Relaxed structures from a DFT study of the aqueous oxidation of the Ga-Sb bond of GaCl2(H2O)-SbH2 (a cluster model of GaSb) by Br2; 3 further explicit waters, multistep oxidation

They can include metastable forms and fragments. Learned potentials proposed many of the starting structures.

The reactants' complex (2 Br, 2 Cl, 1 Ga, 10 H, 4 O and 1 Sb atoms, singlet), relaxed in B3LYP-D4 in a continuum of water:
20
pbc="F F F"
O 0.749 1.59 -0.141
Ga -0.442 0.295 -1.008
Cl 0.726 -1.639 -0.868
Cl -0.326 0.951 -3.141
Sb -2.771 0.441 0.238
Br -3.362 -1.891 -2.137
Br -3.291 -3.798 -3.857
O 3.255 1.472 -0.945
O 0.529 1.275 2.427
O 0.263 -1.444 2.408
H 1.711 1.553 -0.438
H 0.725 1.513 0.872
H -3.691 -0.516 -1.021
H -2.441 -0.972 1.15
H 3.449 0.58 -1.275
H 3.411 2.055 -1.705
H 0.453 0.289 2.501
H 1.311 1.516 2.946
H -0.682 -1.632 2.529
H 0.424 -1.639 1.465

The products' complex (2 Br, 2 Cl, 1 Ga, 10 H, 4 O and 1 Sb atoms, singlet), relaxed in B3LYP-D4 in a continuum of water:
20
pbc="F F F"
O -1.608 -0.246 0.037
Ga -1.263 -1.863 -0.924
Cl -3.216 -2.464 -1.763
Cl 0.15 -1.429 -2.566
Sb 1.886 0.844 0.965
Br 2.11 -0.378 3.4
Br -0.436 -3.449 0.593
O 1.727 1.443 -1.543
O -0.967 1.973 -1.1
O -1.258 -0.201 2.618
H -1.417 -0.222 1.032
H -1.347 0.641 -0.399
H 3.559 0.59 0.662
H 1.498 -0.678 0.293
H 1.842 0.66 -2.108
H 2.391 2.088 -1.839
H -0.029 1.885 -1.383
H -1.477 2.088 -1.918
H -0.348 -0.371 2.932
H -1.793 -0.909 3.012

An intermediate (2 Br, 2 Cl, 1 Ga, 10 H, 4 O and 1 Sb atoms, singlet), relaxed in B3LYP-D4 in a continuum of water:
20
pbc="F F F"
O -1.592 0.039 0.432
Ga -1.006 0.144 -1.385
Cl -1.106 2.245 -1.978
Cl -2.248 -1.174 -2.612
Sb 1.521 -0.785 -1.218
Br 2.794 1.585 -1.798
Br 0.616 -3.369 -0.646
O 1.271 3.077 0.85
O -2.097 -2.404 1.144
O 0.23 0.86 2.012
H -1.85 -0.899 0.73
H -0.867 0.373 1.091
H 2.4 -0.86 0.207
H 2.422 -1.492 -2.442
H 1.709 2.754 0.037
H 0.549 3.641 0.531
H -2.928 -2.748 0.778
H -1.391 -2.87 0.651
H 0.625 1.676 1.604
H 0.948 0.206 2.012

An intermediate (2 Br, 2 Cl, 1 Ga, 10 H, 4 O and 1 Sb atoms, singlet), relaxed in B3LYP-D4 in a continuum of water:
20
pbc="F F F"
O -0.499 -1.127 -1.408
Ga 1.087 -1.931 -0.708
Cl 0.517 -3.481 0.73
Cl 2.247 -2.676 -2.414
Sb 2.298 0.125 0.531
Br 2.536 -0.473 2.992
Br -0.216 3.391 0.295
O -2.397 -0.901 0.28
O -1.274 0.793 2.048
O 0.016 1.268 -2.225
H -1.278 -1.06 -0.733
H -0.334 -0.181 -1.758
H 1.484 1.617 0.616
H 3.91 0.447 0.173
H -2.033 -0.291 0.978
H -2.559 -1.745 0.731
H -1.869 1.114 2.742
H -0.989 1.602 1.563
H -0.558 1.586 -2.939
H -0.09 1.925 -1.495
